Relaxed structures: Ga3Be on amorphous ZrO2

The learned potential PET-MAD made the oxide and the electrode by melting and quenching. DFT then relaxed the atoms toward forces of 0.1 eV/Å.

A periodic stack of oxide and electrode (Be19Ga55O84Zr42), relaxed in r2SCAN:
200
Lattice="10.5 0 0 0 10.5 0 0 0 26.5813" pbc="T T T"
Zr 9.484 0.235 0.151
Zr 2.259 2.721 0.228
Zr 7.481 2.988 0.449
Zr 9.882 5.748 0.633
O 0.661 1.489 0.946
O 3.241 1.101 0.986
O 1.148 6.627 1.081
O 2.946 8.865 1.073
O 5.54 9.885 1.075
O 0.978 4.027 1.247
O 0.141 9.477 1.277
O 5.926 1.992 1.442
O 3.576 3.839 1.416
O 3.853 6.377 1.353
O 8.102 9.444 1.393
O 8.865 4.193 1.529
O 6.134 4.588 1.52
O 6.247 7.433 1.515
O 8.567 1.53 1.691
Zr 1.814 10.431 2.037
O 9.071 6.784 2.218
Zr 6.826 0.316 2.441
Zr 4.447 8.268 2.435
Zr 10.251 2.755 2.501
Zr 2.361 5.255 2.461
Zr 7.153 6.128 2.775
Zr 9.345 8.703 2.959
Zr 5.238 3.239 3.084
O 1.214 1.512 3.36
O 3.174 9.65 3.474
O 4.014 1.801 3.722
O 0.735 4.57 3.683
O 2.817 7.023 3.676
O 0.586 9.367 3.749
O 5.652 9.55 3.685
O 3.863 4.647 3.762
O 5.459 6.967 3.806
O 6.606 1.801 3.944
O 8.271 10.185 3.904
O 6.787 4.543 4.104
O 7.928 7.596 4.204
O 9.491 2.31 4.392
Zr 1.971 8.45 4.942
Zr 4.235 0.361 4.976
Zr 8.004 1.188 5.346
Zr 0.76 1.315 5.34
Zr 4.245 6.013 5.28
O 0.561 7.095 5.331
Zr 6.415 8.303 5.302
Zr 0.561 5.15 5.608
O 2.227 10.427 5.679
O 4.058 8.19 5.807
O 6.228 10.352 6.003
O 1.407 3.044 6.064
O 4.931 4.221 6.164
Zr 7.009 4.579 6.17
O 9.078 4.981 6.241
O 2.555 5.362 6.236
O 6.165 6.449 6.177
O 9.678 0.476 6.303
O 4.058 1.683 6.5
O 7.459 2.616 6.714
Zr 3.236 3.45 7.02
Be 5.999 10.071 7.515
Be 9.289 4.871 7.774
Ga 4.086 8.504 7.981
Be 7.896 2.552 8.213
Ga 9.803 0.497 8.372
Ga 4.287 0.972 8.453
Ga 6.955 8.253 8.533
Ga 0.571 6.229 8.717
Ga 9.466 8.344 8.668
Ga 1.521 8.864 8.68
Ga 10.427 3.108 8.898
Ga 1.784 1.133 9.043
Ga 4.819 6.221 9.069
Ga 7.138 0.473 9.249
Ga 7.337 4.676 9.221
Ga 4.924 3.349 9.394
Ga 2.527 4.737 9.544
Be 6.98 6.769 10.366
Be 7.259 2.469 10.487
Ga 9.357 5.787 10.765
Be 6.713 8.933 10.956
Be 9.307 3.454 11.06
Ga 0.818 2.04 11.348
Ga 0.484 7.991 11.298
Ga 2.111 10.115 11.305
Ga 2.68 6.587 11.546
Be 6.755 0.567 11.561
Ga 5.014 2.204 11.833
Ga 8.952 9.767 11.776
Ga 4.68 9.892 11.828
Ga 2.639 3.653 11.923
Ga 6.026 4.679 11.867
Ga 5.194 7.255 11.918
Ga 8.773 1.714 12.423
Ga 8.249 7.375 12.39
Ga 9.1 4.39 13.159
Ga 1.233 0.201 13.712
Ga 6.496 0.017 14.037
Ga 3.186 2.068 14.026
Ga 1.127 6.774 13.987
Ga 3.892 7.296 14.379
Ga 5.361 3.945 14.517
Ga 3.857 9.983 14.462
Ga 0.269 2.413 14.641
Ga 2.781 4.767 14.638
Be 8.916 6.378 14.601
Ga 6.433 6.613 14.652
Ga 8.136 8.781 14.722
Ga 7.684 2.278 14.755
Be 0.225 4.784 14.866
Ga 0.173 8.845 15.011
Be 7.611 4.613 15.154
Be 5.159 1.522 15.345
Be 3.592 2.972 16.2
Be 1.05 0.156 16.439
Be 3.409 0.802 16.766
Be 7.266 1.118 16.772
Ga 3.157 8.94 16.874
Be 7.859 3.163 16.98
Ga 1.401 4.6 17.122
Ga 8.543 7.417 17.054
Ga 9.327 4.884 17.162
Ga 5.631 7.551 17.227
Ga 9.54 1.568 17.414
Ga 4.2 4.902 17.577
Ga 6.68 5.129 17.595
Ga 1.676 2.146 17.71
Ga 0.367 8.725 17.684
Ga 5.491 10.226 17.691
Ga 5.4 2.392 17.875
Ga 2.363 6.829 18.039
Ga 8.139 9.781 17.963
Be 1.885 10.435 18.549
Be 10.327 6.476 18.612
O 2.613 6.975 20.001
O 10.202 6.279 20.112
O 2.093 10.383 20.058
Zr 6.801 8.8 20.362
O 4.797 9.482 20.377
Zr 1.655 1.858 20.629
O 8.247 3.852 20.564
O 1.679 3.966 20.583
O 6.669 6.86 20.562
O 6.983 0.469 20.674
O 4.742 4.714 20.666
O 10.177 2.225 20.845
Zr 2.991 8.714 20.986
Zr 10.175 4.425 21.148
Zr 6.634 4.991 21.161
Zr 3.067 5.391 21.338
Zr 8.172 1.897 21.356
O 8.585 8.703 21.432
O 3.497 1.89 21.553
Zr 5.164 0.68 21.722
O 6.248 2.606 21.852
Zr 10.142 7.458 21.851
O 1.183 8.803 22.157
O 3.888 7.149 22.269
O 8.92 5.739 22.356
O 1.136 6 22.424
O 6.207 9.41 22.58
O 3.624 9.781 22.735
O 8.953 0.578 22.843
O 1.392 1.224 22.838
O 0.157 3.676 22.989
O 3.063 4.261 23.15
O 6.478 5.047 23.183
O 8.274 2.87 23.356
Zr 8.098 9.326 23.438
Zr 3.087 2.263 23.62
O 5.002 1.461 23.681
O 9.419 7.804 23.77
Zr 4.767 8.17 23.797
Zr 6.391 3.042 23.939
Zr 1.738 9.89 23.878
Zr 10.061 1.979 24.032
Zr 1.302 4.925 24.151
Zr 8.129 6.025 24.289
O 6.84 7.651 24.275
O 2.599 8.216 24.67
O 1.421 2.923 24.938
O 0.152 0.076 24.98
O 2.937 0.69 25.038
O 10.029 5.329 25.188
O 5.267 9.513 25.26
O 8.098 9.785 25.465
O 6.606 1.757 25.605
O 4.177 3.063 25.572
O 6.809 4.414 25.585
O 4.742 6.824 25.578
O 9.164 2.19 25.839
O 2.588 5.273 25.765
Zr 4.807 0.795 26.132
O 8.261 6.811 26.279
Zr 2.704 7.277 26.442
Zr 6.819 8.428 26.402
Zr 4.75 4.945 26.506

A periodic stack of oxide and electrode (Be19Ga55O84Zr42), relaxed in r2SCAN:
200
Lattice="10.5 0 0 0 10.5 0 0 0 26.6176" pbc="T T T"
Zr 6.524 8.312 0.028
Zr 7.938 1.638 0.238
Zr 3.987 10.393 0.311
Zr 3.737 3.223 0.641
O 6.98 10.32 0.683
O 7.386 3.581 0.87
O 0.342 5.087 0.899
O 5.86 6.476 1.008
O 1.848 2.433 1.121
Zr 9.864 6.714 1.117
O 4.789 8.758 1.163
O 9.753 2.505 1.294
O 8.068 8.105 1.431
O 2.243 10.274 1.43
O 4.617 1.495 1.624
O 2.223 7.427 1.641
O 10.319 10.353 1.884
O 3.884 4.737 1.974
Zr 4.101 7.055 2.194
O 7.756 1.417 2.435
O 8.618 5.541 2.4
Zr 8.342 9.823 2.428
Zr 0.821 1.741 2.708
Zr 8.267 3.495 2.768
Zr 1.49 8.825 2.935
O 10.204 7.615 3.015
Zr 5.723 1.202 3.421
O 3.508 8.607 3.536
O 6.285 3.205 3.613
O 6.595 9.859 3.56
O 2.345 2.809 3.792
O 10.026 2.92 3.815
O 5.05 6.184 3.938
O 1.333 0.23 4.009
Zr 3.586 4.457 3.956
O 2.376 5.956 4.106
Zr 8.915 6.453 4.216
O 9.151 9.912 4.393
O 4.114 0.702 4.647
O 8.211 4.479 4.704
O 7.559 7.604 5.109
O 1.376 8.459 5.105
O 6.678 1.28 5.373
Zr 3.57 9.324 5.428
O 4.396 3.329 5.487
O 10.292 5.782 5.475
Zr 7.372 9.889 5.543
Zr 2.734 1.963 5.692
Zr 6.577 3.431 5.73
Zr 5.645 6.904 5.695
Zr 10.092 3.639 5.771
Zr 0.284 10.233 5.85
O 0.57 1.786 6
Zr 1.732 6.504 5.963
O 1.749 4.225 6.116
O 3.648 7.299 6.136
O 5.542 9.04 6.053
O 2.373 0.044 6.505
O 6.163 5.231 6.513
O 8.404 2.958 6.691
O 8.899 10.18 6.886
Be 1.835 4.103 7.634
Be 8.272 2.833 8.194
Ga 0.211 7.663 8.188
Be 9.112 10.008 8.374
Ga 3.551 2.737 8.517
Ga 8.375 6.999 8.811
Ga 2.486 6.198 8.851
Ga 3.293 0.163 9.032
Ga 10.461 3.425 8.958
Ga 6.079 3.15 9.113
Ga 5.846 6.444 9.289
Ga 0.803 9.934 9.309
Ga 4 8.23 9.362
Be 2.034 4.09 9.923
Ga 8.28 4.637 9.88
Ga 8.595 1.216 9.965
Be 4.195 4.667 9.965
Ga 7.494 9.09 9.987
Ga 5.586 0.398 10.19
Ga 1.536 1.729 10.213
Ga 0.808 7.596 10.713
Be 2.318 5.801 11.225
Be 6.696 2.193 11.343
Be 5.982 4.314 11.295
Ga 0.207 4.661 11.451
Ga 8.866 6.774 11.551
Ga 5.145 8.629 11.817
Be 2.843 7.998 11.875
Ga 0.237 0.911 12.205
Ga 3.672 4.016 12.185
Ga 2.964 1.336 12.494
Ga 6.148 6.323 12.548
Ga 8.233 1.022 12.649
Ga 7.734 8.95 12.736
Ga 5.502 0.665 12.834
Ga 0.259 8.961 12.825
Ga 7.238 3.557 13.138
Ga 9.87 3.272 13.384
Ga 2.851 6.303 13.592
Ga 2.913 9.301 13.795
Ga 9.117 6.926 14.133
Ga 2.88 3.463 14.543
Ga 0.724 5.293 14.788
Be 0.906 7.604 14.889
Ga 5.418 3.069 14.978
Ga 4.975 6.395 14.985
Ga 9.91 1.071 15.131
Ga 7.325 5.178 15.149
Ga 2.409 1.038 15.195
Ga 7.017 8.188 15.242
Be 0.815 9.769 15.174
Ga 6.444 0.571 15.286
Be 0.496 3.128 15.436
Ga 4.605 9.092 15.722
Be 1.386 6.482 16.801
Ga 5.159 4.603 17.122
Be 3.832 6.616 17.054
Ga 8.335 0.808 17.301
Ga 10.483 4.512 17.32
Ga 0.859 8.693 17.346
Be 10.182 2.27 17.39
Ga 3.982 0.661 17.495
Ga 2.679 4.576 17.503
Ga 8.322 8.818 17.521
Ga 1.353 0.772 17.62
Ga 6.047 2.115 17.567
Ga 7.771 4.756 17.685
Ga 6.462 7.045 17.977
Ga 9.674 6.773 18.169
Ga 4.435 8.54 18.281
Be 8.335 2.712 18.606
Be 2.312 7.251 18.561
Be 1.465 3.095 18.776
Be 2.568 9.761 19.014
O 4.775 3.822 19.989
O 9.629 6.345 20.05
O 2.034 6.672 19.978
O 8.382 2.588 20.153
O 1.587 3.327 20.273
O 7.572 9.005 20.33
O 2.508 9.92 20.537
Zr 7.933 0.384 20.676
Zr 6.558 3.619 20.725
O 9.992 0.537 20.764
O 6.089 1.306 20.781
Zr 3.631 7.697 20.881
Zr 10.316 2.67 21.115
Zr 8.207 7.331 21.216
Zr 4.284 0.433 21.39
Zr 3.436 3.954 21.493
Zr 0.624 6.42 21.462
O 10.087 8.335 21.514
O 7.287 5.397 21.582
O 4.543 6.097 21.55
O 3.14 1.953 21.773
O 10.183 4.521 21.866
Zr 0.825 9.89 21.903
O 2.04 7.992 22.224
O 2.088 5.257 22.345
O 4.646 9.029 22.262
O 5.473 3.707 22.482
O 7.93 0.083 22.734
O 8.738 2.648 22.713
O 6.804 7.755 22.7
O 0.614 1.573 22.766
O 9.324 6.562 23.133
O 2.574 10.298 23.101
Zr 5.877 6.026 23.227
O 5.083 0.904 23.265
Zr 6.317 9.619 23.638
O 3.333 3.505 23.698
Zr 9.087 4.444 23.65
Zr 2.51 1.613 23.948
O 10.405 9.695 23.902
Zr 9.353 1.15 24.052
O 3.934 6.611 24.084
Zr 2.983 8.443 24.089
Zr 5.536 2.692 24.314
O 7.058 4.512 24.295
Zr 2.295 5.341 24.394
O 0.392 4.583 24.573
O 1.402 7.216 24.583
Zr 9.589 7.914 24.666
O 7.013 1.523 24.992
O 7.8 8.864 24.953
O 6.216 6.785 25.134
O 5.055 9.348 25.231
O 1.012 1.529 25.322
O 9.184 2.931 25.287
O 3.919 1.644 25.604
O 2.479 9.664 25.651
O 9.317 0.425 26.005
O 5.195 3.93 25.961
O 8.722 6.273 26.003
O 2.45 4.217 26.068
Zr 0.452 3.454 26.425
Zr 6.817 5.223 26.356
O 10.44 8.347 26.505
Zr 0.692 10.241 26.544

A periodic stack of oxide and electrode (Be19Ga55O84Zr42), relaxed in r2SCAN:
200
Lattice="10.5 0 0 0 10.5 0 0 0 27.0505" pbc="T T T"
O 8.987 4.121 0.004
Zr 6.614 6.042 0.032
O 3.953 2.984 0.073
Zr 1.659 5.38 0.095
Zr 3.752 8.275 0.104
Zr 7.873 2.32 0.231
O 0.538 0.793 0.392
Zr 2.063 2.135 0.677
O 4.854 6.553 0.722
O 5.99 1.51 0.762
O 8.446 0.491 0.909
O 6.666 4.121 1.058
O 2.444 6.978 1.291
O 6.713 8.81 1.296
O 8.114 6.47 1.388
O 0.159 5.955 1.504
O 1.85 3.967 1.564
O 3.513 1.055 1.834
Zr 5.019 3.258 1.786
O 9.456 8.845 1.785
Zr 9.071 4.737 2.086
Zr 5.437 10.427 2.094
Zr 10.016 0.464 2.236
O 8.874 2.59 2.214
O 4.131 8.796 2.228
Zr 0.751 7.647 2.526
O 1.129 1.796 2.768
O 3.939 4.675 2.847
O 1.153 9.657 2.804
Zr 4.114 6.757 2.876
Zr 7.747 7.964 2.894
O 6.198 6.639 3.112
O 5.648 1.98 3.178
O 6.95 9.888 3.454
Zr 2.552 0.459 3.605
Zr 1.895 3.817 3.696
O 10.351 4.118 3.69
O 7.79 4.536 3.823
O 2.19 7.089 3.896
O 9.716 7.211 3.873
O 9.288 0.673 4.123
O 3.135 2.365 4.314
Zr 8.88 2.718 4.425
O 4.354 0.009 4.482
O 4.553 6.623 4.934
Zr 6.518 5.759 4.98
O 7.504 7.906 5.017
Zr 5.115 2.322 5.153
Zr 7.527 10.2 5.328
O 7.194 1.749 5.367
O 2.214 4.72 5.404
O 1.888 0.046 5.589
O 5.543 4.157 5.564
O 10.177 2.335 5.938
Zr 2.743 6.545 5.87
Zr 9.364 7.379 5.881
O 9.366 9.464 6.104
O 8.204 5.732 6.317
Zr 0.184 0.556 6.514
O 0.782 7.103 6.516
O 5.962 9.895 6.524
Zr 3.886 10.119 6.497
O 4.175 1.661 6.846
O 3.404 8.247 6.933
Be 7.971 5.544 7.83
Be 0.846 7.02 8.064
Ga 3.017 2.576 8.282
Ga 6.474 9.821 8.493
Ga 5.875 4.775 8.727
Ga 3.05 5.142 8.718
Ga 8.492 0.853 8.758
Ga 6.647 7.275 8.875
Ga 2.779 7.996 8.869
Ga 6.073 2.174 8.957
Ga 8.592 3.447 8.979
Ga 10.158 9.407 9.04
Ga 1.803 0.345 9.055
Ga 0.297 4.724 9.112
Ga 9.309 7.01 9.196
Ga 4.223 10.355 9.556
Ga 4.689 7.987 10.632
Ga 4.656 4.368 11.032
Be 6.242 6.213 11.236
Ga 8.669 10.081 11.235
Ga 2.091 5 11.31
Be 10.274 5.973 11.431
Ga 4.878 1.915 11.49
Be 10.462 3.778 11.463
Ga 8.12 4.622 11.515
Be 2.873 0.427 11.644
Ga 8.694 2.087 11.631
Ga 8.432 7.393 11.578
Ga 0.772 9.945 11.556
Ga 1.889 2.485 11.892
Be 6.679 8.906 11.896
Be 4.868 10.068 11.926
Ga 1.705 7.552 12.045
Be 6.761 0.653 12.613
Ga 4.348 6.394 12.709
Be 1.44 0.814 13.537
Be 0.165 2.659 13.507
Ga 6.933 2.877 13.566
Ga 6.865 6.949 13.739
Ga 9.935 6.937 13.74
Ga 3.398 10.074 13.979
Ga 6.202 9.407 14.292
Ga 2.544 5.002 14.367
Ga 9.847 0.703 14.65
Ga 3.051 2.239 14.716
Be 7.474 0.934 14.821
Ga 3.182 7.556 14.846
Ga 0.928 9.021 14.792
Ga 4.954 4.186 14.872
Ga 10.493 4.795 14.971
Ga 7.707 4.929 15.03
Be 9 2.808 15.088
Ga 8.703 8.912 15.055
Be 5.224 0.947 15.155
Be 0.716 2.563 15.722
Be 4.44 9.325 15.993
Ga 6.533 1.155 17.08
Be 2.114 9.337 17.078
Ga 2.606 2.897 17.352
Ga 9.751 1.828 17.462
Ga 5.168 3.747 17.469
Ga 8.344 5.725 17.494
Ga 8.274 8.205 17.488
Be 1.518 0.915 17.647
Ga 3.547 7.621 17.592
Ga 3.943 0.515 17.812
Ga 0.252 4.522 17.769
Ga 0.713 7.239 17.773
Ga 10.337 9.747 17.757
Ga 5.815 9.017 18.034
Ga 7.814 3.336 18.215
Ga 5.775 6.278 18.224
Ga 2.826 5.238 18.32
Be 8.131 10.493 18.515
Zr 6.078 1.207 19.917
O 7.894 0.167 20.009
O 7.458 2.839 20.087
O 5.46 6.325 20.242
O 2.899 4.886 20.304
O 4.787 2.517 20.883
O 1.124 7.126 20.904
Zr 4.766 4.572 20.997
O 7.563 8.096 21.029
Zr 0.986 5.167 21.149
Zr 5.423 8.241 21.116
O 0.218 10.106 21.118
O 0.132 3.087 21.164
O 9.327 5.277 21.333
O 5.333 10.317 21.258
Zr 8.77 9.727 21.625
Zr 8.618 3.296 21.662
O 2.638 0.049 21.97
O 3.597 7.903 22.032
Zr 1.543 8.756 22.013
O 6.824 4.736 22.106
Zr 0.862 1.401 22.266
Zr 8.024 6.507 22.293
O 9.103 1.29 22.39
O 2.605 2.482 22.542
Zr 4.257 1.205 22.582
O 9.659 8.048 22.664
O 6.413 1.97 22.839
O 4.368 4.921 22.973
O 1.75 5.198 22.994
O 6.071 7.496 23.008
O 7.577 9.824 23.278
O 0.705 10.429 23.748
O 8.292 3.423 23.752
Zr 3.481 6.685 23.787
O 1.669 7.739 23.832
O 0.518 2.892 23.88
Zr 6.086 3.841 23.945
Zr 7.842 1.23 24.142
O 8.907 5.95 24.055
O 4.874 0.07 24.238
O 4.304 2.688 24.346
Zr 2.416 3.659 24.273
Zr 10.273 7.378 24.539
Zr 6.12 8.912 24.562
Zr 9.767 3.949 25.146
O 4.399 7.849 25.172
O 6.312 5.157 25.349
O 2.936 5.475 25.402
O 6.581 2.406 25.497
O 9.146 1.922 25.661
Zr 1.056 10.338 25.708
O 7.196 10.369 25.692
O 0.238 5.827 25.761
O 9.846 8.913 25.766
O 2.645 1.111 25.891
O 7.19 7.734 25.906
Zr 4.792 1.325 26.024
O 1.306 3.514 26.165
O 1.988 8.785 26.427
Zr 8.223 9.185 27.032
O 4.746 9.982 26.993

A periodic stack of oxide and electrode (Be19Ga55O84Zr42), relaxed in r2SCAN:
200
Lattice="10.5 0 0 0 10.5 0 0 0 27.1007" pbc="T T T"
O 4.824 2.201 0.04
O 2.766 0.323 0.41
Zr 7.101 5.383 0.358
Zr 4.101 7.106 0.407
Zr 9.088 8.88 0.483
Zr 10.071 3.878 0.566
O 8.726 2.168 0.724
O 1.243 2.553 0.727
O 5.049 8.971 0.724
O 2.3 8.088 1.027
O 0.234 10.299 1.236
Zr 6.675 1.907 1.274
O 7.564 7.793 1.329
O 0.937 4.983 1.444
O 5.424 5.911 1.432
O 10.151 7.666 1.636
O 6.558 3.804 1.741
O 3.375 3.627 1.781
O 8.589 5.235 1.905
O 8.058 10.246 1.856
O 5.365 0.754 2.238
Zr 2.342 9.748 2.218
Zr 1.4 6.694 2.427
Zr 6.259 9.242 2.45
Zr 9.622 1.05 2.531
O 10.046 3.103 2.717
O 3.586 6.779 2.692
Zr 1.676 3.178 2.912
Zr 4.467 4.859 3
Zr 8.691 7.087 3.088
O 1.486 1.025 3.201
O 7.687 1.908 3.255
Zr 7.995 3.959 3.449
O 4.16 9.434 3.382
O 2.171 4.997 3.68
O 6.646 7.722 3.721
O 1.717 8.534 3.664
O 0.065 6.572 3.917
O 4.046 2.901 4.136
O 6.143 4.427 4.129
Zr 4.696 0.964 4.372
O 6.577 10.262 4.412
O 9.694 0.798 4.516
O 8.989 8.518 4.503
O 8.319 5.668 4.568
Zr 3.696 7.708 4.699
O 1.336 2.999 5.049
O 4.172 5.637 4.993
O 3.125 0.482 5.434
Zr 1.181 0.879 5.399
Zr 7.855 1.236 5.374
O 8.355 3.271 5.464
Zr 7.114 8.499 5.644
Zr 2.025 4.896 5.723
Zr 0.108 7.781 5.662
O 5.888 1.946 5.787
O 2.124 7.043 5.81
Zr 5.237 3.923 5.868
O 5.149 8.253 5.935
O 0.648 9.593 6.142
O 0.159 5.446 6.433
Zr 8.694 5.07 6.487
O 8.603 7.274 6.747
O 7.79 10.157 6.668
O 3.489 4.093 6.92
O 6.537 5.06 6.983
Ga 10.107 1.743 8.017
Be 6.323 5.165 8.479
Ga 8.343 10.29 8.563
Ga 8.799 7.685 8.778
Ga 1.999 2.349 8.86
Ga 3.764 4.259 8.921
Ga 8.361 3.345 8.959
Ga 0.871 7.804 9.205
Ga 9.956 5.359 9.377
Ga 4.852 8.592 9.438
Ga 6.053 0.505 9.488
Ga 3.125 6.786 9.461
Ga 0.635 10.429 9.587
Ga 3.307 0.305 9.763
Ga 5.96 3.192 9.866
Be 1.707 4.732 10.045
Ga 6.728 6.825 9.998
Ga 10.488 2.871 10.53
Ga 8.838 0.69 11.151
Be 4.816 1.687 11.402
Be 6.253 8.73 11.451
Be 7.174 4.782 11.63
Ga 0.562 6.573 11.553
Ga 0.032 9.04 11.747
Be 4.51 9.952 11.718
Ga 2.5 3.012 11.851
Be 6.544 0.377 12.053
Be 6.47 2.807 12.172
Ga 2.882 5.573 12.161
Ga 4.463 7.611 12.405
Ga 8.837 3.203 12.535
Be 6.849 6.851 12.47
Be 3.223 0.953 12.571
Ga 8.979 5.801 12.723
Ga 8.172 8.991 12.725
Ga 2.323 9.33 12.76
Ga 5.259 4.913 13.036
Ga 7.83 1.169 13.927
Ga 5.05 1.823 13.875
Be 1.755 6.889 13.894
Ga 1.732 1.708 14.162
Ga 2.153 4.511 14.659
Ga 8.017 7.252 14.786
Ga 9.937 2.801 14.854
Be 9.007 9.543 14.851
Ga 10.329 5.998 15.102
Ga 3.43 8.119 15.139
Ga 5.374 6.379 15.242
Ga 0.647 8.5 15.245
Ga 4.863 10.128 15.327
Be 0.15 0.451 15.476
Ga 4.518 3.708 15.633
Be 6.228 1.579 15.969
Be 8.582 0.891 16.112
Ga 2.54 0.845 16.478
Ga 7.159 9.387 16.459
Ga 9.935 4.295 17.009
Be 9.567 9.519 16.989
Ga 6.776 6.618 17.519
Ga 2.125 8.8 17.541
Ga 4.048 6.91 17.645
Be 5.693 3.15 17.864
Ga 10.43 6.906 17.913
Ga 7.733 4.194 18.036
Ga 10.1 1.192 18.095
Ga 4.714 0.957 18.152
Ga 3.753 4.375 18.152
Ga 7.395 1.384 18.299
Ga 1.367 3.551 18.304
Ga 5.38 8.92 18.54
Ga 8.131 8.356 18.766
Be 0.077 9.278 18.908
Ga 2.143 0.923 18.957
Be 2.124 6.947 19.077
O 8.129 4.65 20.005
O 0.94 3.909 20.28
O 0.308 9.2 20.368
O 2.388 7.177 20.538
O 4.888 8.755 20.51
Zr 6.191 4.822 20.598
O 4.135 5.038 21.029
Zr 4.005 0.184 21.073
Zr 9.724 4.372 21.185
Zr 10.36 0.583 21.303
Zr 2.721 3.507 21.294
O 6.283 6.686 21.277
O 9.09 2.315 21.357
O 10.154 6.326 21.401
O 8.396 10.345 21.376
Zr 6.87 8.92 21.502
O 3.958 2.072 21.655
Zr 4.167 7.078 21.684
O 5.968 0.273 21.759
Zr 0.829 7.812 21.831
O 6.575 3.621 22.143
O 2.81 9.671 22.23
Zr 7.463 1.568 22.302
O 1.07 2.041 22.355
O 0.218 9.69 22.729
O 5.153 8.371 23.045
O 2.362 4.309 23.081
O 2.575 7.193 23.125
O 9.781 4.266 23.296
O 7.766 8.505 23.356
O 4.947 5.86 23.583
O 8.759 0.783 23.813
O 0.006 7.478 23.825
Zr 0.914 3.138 24.036
O 7.552 5.661 24.138
O 6.732 2.14 24.166
Zr 2.908 9.107 24.202
Zr 6.086 4.07 24.276
Zr 6.325 7.282 24.313
Zr 9.537 9.313 24.322
Zr 3.04 5.682 24.67
Zr 9.634 5.884 24.659
O 4.286 10.308 24.917
O 4.225 3.95 25.074
O 1.036 5.035 25.139
O 1.262 9.824 25.173
O 2.149 2.159 25.413
O 3.551 7.594 25.477
Zr 8.171 1.699 25.603
O 10.102 2.566 25.686
O 8.901 7.905 25.786
O 7.021 3.73 26.135
O 9.42 10.479 26.128
O 5.996 6.675 26.217
Zr 0.921 0.827 26.536
O 9.114 5.271 26.529
O 6.767 0.631 26.665
Zr 4.68 0.203 26.754
O 3.18 5.405 26.784
Zr 3.201 3.305 26.865
